Relaxed structures from a DFT study of NO adsorbed on Si-terminated CoSi2(111) precovered with 16.1 Si per nm²

They can include metastable forms and reference structures, such as a clean host or a free molecule. Learned potentials proposed many of the starting structures, and made any amorphous part.

A slab (Co36NOSi90), relaxed in rev-vdW-DF2 with the first 54 atoms held:
128
Lattice="11.3475 0 0 -5.6737 9.8272 0 0 0 27.5" pbc="T T F"
Si 0 2.184 6
Si 3.783 2.184 6
Si 7.565 2.184 6
Si -1.891 5.46 6
Si 1.891 5.46 6
Si 5.674 5.46 6
Si -3.782 8.735 6
Si 0 8.735 6
Si 3.783 8.735 6
Co 1.891 1.092 6.772
Co 5.674 1.092 6.772
Co 9.456 1.092 6.772
Co 0 4.368 6.772
Co 3.783 4.368 6.772
Co 7.565 4.368 6.772
Co -1.891 7.643 6.772
Co 1.891 7.643 6.772
Co 5.674 7.643 6.772
Si 0 0 7.544
Si 3.783 0 7.544
Si 7.565 0 7.544
Si -1.891 3.276 7.544
Si 1.891 3.276 7.544
Si 5.674 3.276 7.544
Si -3.783 6.552 7.544
Si 0 6.552 7.544
Si 3.783 6.552 7.544
Si 1.891 1.092 9.088
Si 5.674 1.092 9.088
Si 9.456 1.092 9.088
Si 0 4.368 9.088
Si 3.783 4.368 9.088
Si 7.565 4.368 9.088
Si -1.891 7.643 9.088
Si 1.891 7.643 9.088
Si 5.674 7.643 9.088
Co 0 0 9.861
Co 3.783 0 9.861
Co 7.565 0 9.861
Co -1.891 3.276 9.861
Co 1.891 3.276 9.861
Co 5.674 3.276 9.861
Co -3.783 6.552 9.861
Co 0 6.552 9.861
Co 3.783 6.552 9.861
Si 0 2.184 10.633
Si 3.783 2.184 10.633
Si 7.565 2.184 10.633
Si -1.891 5.46 10.633
Si 1.891 5.46 10.633
Si 5.674 5.46 10.633
Si -3.782 8.735 10.633
Si 0 8.735 10.633
Si 3.783 8.735 10.633
Si 1.913 3.249 12.179
Si -1.864 3.264 12.181
Si 5.691 3.265 12.183
Si 0.011 6.543 12.171
Si 3.815 6.545 12.174
Si -3.758 6.555 12.184
Si -5.632 9.798 12.188
Si -1.887 9.796 12.184
Si 1.915 9.81 12.181
Co 0.031 2.153 12.944
Co 3.791 2.152 12.948
Co 7.585 2.173 12.94
Co 1.911 5.446 12.911
Co 0.002 8.722 12.95
Co 3.821 8.722 12.948
Co -1.881 5.461 12.951
Co 5.703 5.463 12.953
Co -3.765 8.717 13.036
Si 5.689 1.08 13.702
Si 9.473 1.079 13.7
Si 0.009 4.355 13.658
Si 3.803 4.355 13.657
Si 7.579 4.36 13.708
Si 1.907 7.64 13.655
Si 1.906 1.072 13.768
Si -1.877 7.632 13.777
Si 5.688 7.632 13.777
Si 0.01 2.139 15.233
Si 3.798 2.139 15.236
Si 7.58 2.184 15.231
Si -1.899 5.462 15.243
Si 1.904 5.467 15.172
Si 5.709 5.465 15.246
Si -0.01 8.745 15.241
Si 3.822 8.744 15.24
Si -3.77 8.71 15.36
Co 0.002 4.346 15.971
Co 3.803 4.349 15.971
Co 1.905 7.667 15.972
Co 5.679 1.089 16.056
Co 9.476 1.087 16.054
Co 7.576 4.37 16.063
Co 1.903 1.094 16.191
Co -1.836 7.611 16.193
Co 5.643 7.611 16.201
Si 1.901 3.3 16.56
Si 7.577 0.032 16.717
Si 5.695 3.267 16.737
Si 9.454 3.265 16.737
Si 0.072 6.507 16.667
Si 3.731 6.507 16.67
Si -3.77 6.544 16.866
Si -1.864 9.816 16.858
Si 5.665 9.819 16.855
Si -0.027 4.307 18.247
Si 3.84 4.306 18.244
Si 1.905 7.8 18.222
Si 5.694 1.114 18.375
Si 9.461 1.116 18.373
Si 7.578 4.336 18.384
Si 1.903 1.051 18.561
Si -1.79 7.572 18.566
Si 5.613 7.584 18.566
Si 1.907 3.373 19.276
Si 7.581 0.061 19.427
Si -1.875 3.276 19.425
Si 5.685 3.278 19.428
Si 0.385 6.378 19.357
Si 3.438 6.383 19.358
Si 7.582 6.502 19.439
Si -1.815 9.801 19.457
Si 5.622 9.808 19.47
N 1.914 5.762 20.25
O 1.914 4.391 20.701

A slab (Co36NOSi90), relaxed in rev-vdW-DF2 with the first 54 atoms held:
128
Lattice="11.3475 0 0 -5.6737 9.8272 0 0 0 27.5" pbc="T T F"
Si 0 2.184 6
Si 3.783 2.184 6
Si 7.565 2.184 6
Si -1.891 5.46 6
Si 1.891 5.46 6
Si 5.674 5.46 6
Si -3.782 8.735 6
Si 0 8.735 6
Si 3.783 8.735 6
Co 1.891 1.092 6.772
Co 5.674 1.092 6.772
Co 9.456 1.092 6.772
Co 0 4.368 6.772
Co 3.783 4.368 6.772
Co 7.565 4.368 6.772
Co -1.891 7.643 6.772
Co 1.891 7.643 6.772
Co 5.674 7.643 6.772
Si 0 0 7.544
Si 3.783 0 7.544
Si 7.565 0 7.544
Si -1.891 3.276 7.544
Si 1.891 3.276 7.544
Si 5.674 3.276 7.544
Si -3.783 6.552 7.544
Si 0 6.552 7.544
Si 3.783 6.552 7.544
Si 1.891 1.092 9.088
Si 5.674 1.092 9.088
Si 9.456 1.092 9.088
Si 0 4.368 9.088
Si 3.783 4.368 9.088
Si 7.565 4.368 9.088
Si -1.891 7.643 9.088
Si 1.891 7.643 9.088
Si 5.674 7.643 9.088
Co 0 0 9.861
Co 3.783 0 9.861
Co 7.565 0 9.861
Co -1.891 3.276 9.861
Co 1.891 3.276 9.861
Co 5.674 3.276 9.861
Co -3.783 6.552 9.861
Co 0 6.552 9.861
Co 3.783 6.552 9.861
Si 0 2.184 10.633
Si 3.783 2.184 10.633
Si 7.565 2.184 10.633
Si -1.891 5.46 10.633
Si 1.891 5.46 10.633
Si 5.674 5.46 10.633
Si -3.782 8.735 10.633
Si 0 8.735 10.633
Si 3.783 8.735 10.633
Si 0.019 0 12.184
Si -1.859 3.267 12.186
Si 1.919 3.26 12.185
Si 5.702 3.256 12.179
Si -3.75 6.536 12.184
Si 0.033 6.533 12.184
Si 3.803 6.532 12.182
Si -1.866 9.81 12.181
Si 1.916 9.809 12.181
Co 3.807 2.167 12.943
Co 7.593 2.166 12.936
Co 5.698 5.443 12.936
Co -3.771 8.73 12.935
Co 0.023 8.719 12.945
Co 3.799 8.721 12.945
Co 0.024 2.189 12.972
Co 1.91 5.439 12.961
Co -1.855 5.452 12.963
Si 1.907 1.089 13.72
Si 5.695 1.082 13.706
Si 9.48 1.081 13.711
Si 3.799 4.352 13.71
Si 7.588 4.353 13.687
Si -1.884 7.644 13.697
Si 1.906 7.629 13.713
Si 5.687 7.632 13.698
Si 0.021 4.363 13.76
Si 3.801 2.171 15.24
Si 7.595 2.159 15.23
Si 5.684 5.432 15.226
Si -3.804 8.75 15.222
Si 0.022 8.739 15.234
Si 3.795 8.725 15.242
Si 0.029 2.192 15.279
Si 1.922 5.432 15.258
Si -1.87 5.456 15.255
Co 7.589 4.338 16.01
Co 5.664 7.628 16.036
Co -1.929 7.701 16.043
Co 1.909 1.09 16.066
Co 5.695 1.087 16.054
Co 9.479 1.082 16.05
Co 3.804 4.349 16.061
Co 1.896 7.63 16.064
Co 0.026 4.386 16.166
Si 7.525 6.509 16.705
Si -0.035 6.586 16.684
Si 3.799 0.029 16.789
Si -1.874 3.258 16.789
Si 1.926 3.257 16.811
Si 5.705 3.274 16.774
Si 3.797 6.529 16.779
Si -5.654 9.812 16.78
Si 1.917 9.821 16.779
Si -1.912 7.373 18.203
Si 7.629 4.281 18.315
Si 2.034 0.942 18.413
Si 9.549 1.014 18.38
Si 5.8 1.125 18.354
Si 3.86 4.307 18.385
Si 2.054 7.629 18.379
Si 5.765 7.554 18.356
Si 0.095 4.164 18.517
Si 0.187 6.433 19.222
Si 2.046 3.104 19.44
Si 9.476 3.159 19.449
Si 5.784 3.257 19.44
Si 7.633 6.382 19.394
Si 3.903 6.477 19.436
N -1.202 8.378 19.442
Si -5.565 9.717 19.411
Si 1.981 9.795 19.424
Si 4.045 0.247 19.778
O -0.562 7.451 20.417

A slab (Co36NOSi90), relaxed in rev-vdW-DF2 with the first 54 atoms held:
128
Lattice="11.3475 0 0 -5.6737 9.8272 0 0 0 27.5" pbc="T T F"
Si 0 2.184 6
Si 3.783 2.184 6
Si 7.565 2.184 6
Si -1.891 5.46 6
Si 1.891 5.46 6
Si 5.674 5.46 6
Si -3.782 8.735 6
Si 0 8.735 6
Si 3.783 8.735 6
Co 1.891 1.092 6.772
Co 5.674 1.092 6.772
Co 9.456 1.092 6.772
Co 0 4.368 6.772
Co 3.783 4.368 6.772
Co 7.565 4.368 6.772
Co -1.891 7.643 6.772
Co 1.891 7.643 6.772
Co 5.674 7.643 6.772
Si 0 0 7.544
Si 3.783 0 7.544
Si 7.565 0 7.544
Si -1.891 3.276 7.544
Si 1.891 3.276 7.544
Si 5.674 3.276 7.544
Si -3.783 6.552 7.544
Si 0 6.552 7.544
Si 3.783 6.552 7.544
Si 1.891 1.092 9.088
Si 5.674 1.092 9.088
Si 9.456 1.092 9.088
Si 0 4.368 9.088
Si 3.783 4.368 9.088
Si 7.565 4.368 9.088
Si -1.891 7.643 9.088
Si 1.891 7.643 9.088
Si 5.674 7.643 9.088
Co 0 0 9.861
Co 3.783 0 9.861
Co 7.565 0 9.861
Co -1.891 3.276 9.861
Co 1.891 3.276 9.861
Co 5.674 3.276 9.861
Co -3.783 6.552 9.861
Co 0 6.552 9.861
Co 3.783 6.552 9.861
Si 0 2.184 10.633
Si 3.783 2.184 10.633
Si 7.565 2.184 10.633
Si -1.891 5.46 10.633
Si 1.891 5.46 10.633
Si 5.674 5.46 10.633
Si -3.782 8.735 10.633
Si 0 8.735 10.633
Si 3.783 8.735 10.633
Si 0.019 0.002 12.185
Si -1.859 3.267 12.186
Si 1.919 3.261 12.184
Si 5.702 3.257 12.179
Si -3.75 6.537 12.184
Si 0.033 6.532 12.184
Si 3.803 6.532 12.182
Si -1.866 9.81 12.181
Si 1.916 9.809 12.181
Co 3.808 2.167 12.943
Co 7.593 2.166 12.936
Co 5.698 5.443 12.936
Co -3.77 8.73 12.936
Co 0.023 8.719 12.945
Co 3.8 8.721 12.944
Co 0.025 2.191 12.973
Co 1.91 5.439 12.961
Co -1.855 5.452 12.963
Si 1.907 1.089 13.719
Si 5.695 1.082 13.705
Si 9.481 1.081 13.711
Si 3.799 4.351 13.71
Si 7.588 4.353 13.686
Si -1.884 7.644 13.699
Si 1.908 7.63 13.711
Si 5.687 7.631 13.698
Si 0.021 4.364 13.763
Si 3.802 2.171 15.239
Si 7.596 2.158 15.229
Si 5.683 5.431 15.226
Si -3.804 8.75 15.222
Si 0.023 8.739 15.233
Si 3.798 8.726 15.241
Si 0.03 2.195 15.28
Si 1.923 5.432 15.258
Si -1.872 5.456 15.255
Co 9.481 1.083 16.05
Co 7.589 4.337 16.01
Co 5.666 7.628 16.038
Co -1.929 7.7 16.047
Co 1.909 1.091 16.065
Co 5.695 1.085 16.055
Co 3.804 4.348 16.061
Co 1.9 7.632 16.061
Co 0.026 4.391 16.174
Si 7.524 6.507 16.707
Si -0.031 6.593 16.676
Si 3.799 0.029 16.785
Si -1.873 3.258 16.789
Si 1.926 3.258 16.812
Si 5.705 3.272 16.773
Si 3.799 6.528 16.778
Si -5.652 9.811 16.779
Si 1.92 9.821 16.778
Si -1.918 7.36 18.208
Si 7.622 4.27 18.313
Si 2.034 0.942 18.411
Si 9.549 1.008 18.38
Si 5.8 1.117 18.354
Si 3.859 4.303 18.385
Si 5.763 7.55 18.358
Si 2.051 7.622 18.376
Si 0.09 4.162 18.523
Si 0.175 6.434 19.217
Si 2.044 3.103 19.441
Si 5.779 3.247 19.443
Si 9.47 3.153 19.449
Si 7.624 6.366 19.4
Si 3.9 6.471 19.436
Si -5.564 9.713 19.411
Si 1.981 9.788 19.424
N -1.255 8.372 19.468
Si 4.038 0.25 19.787
O -0.55 7.476 20.412
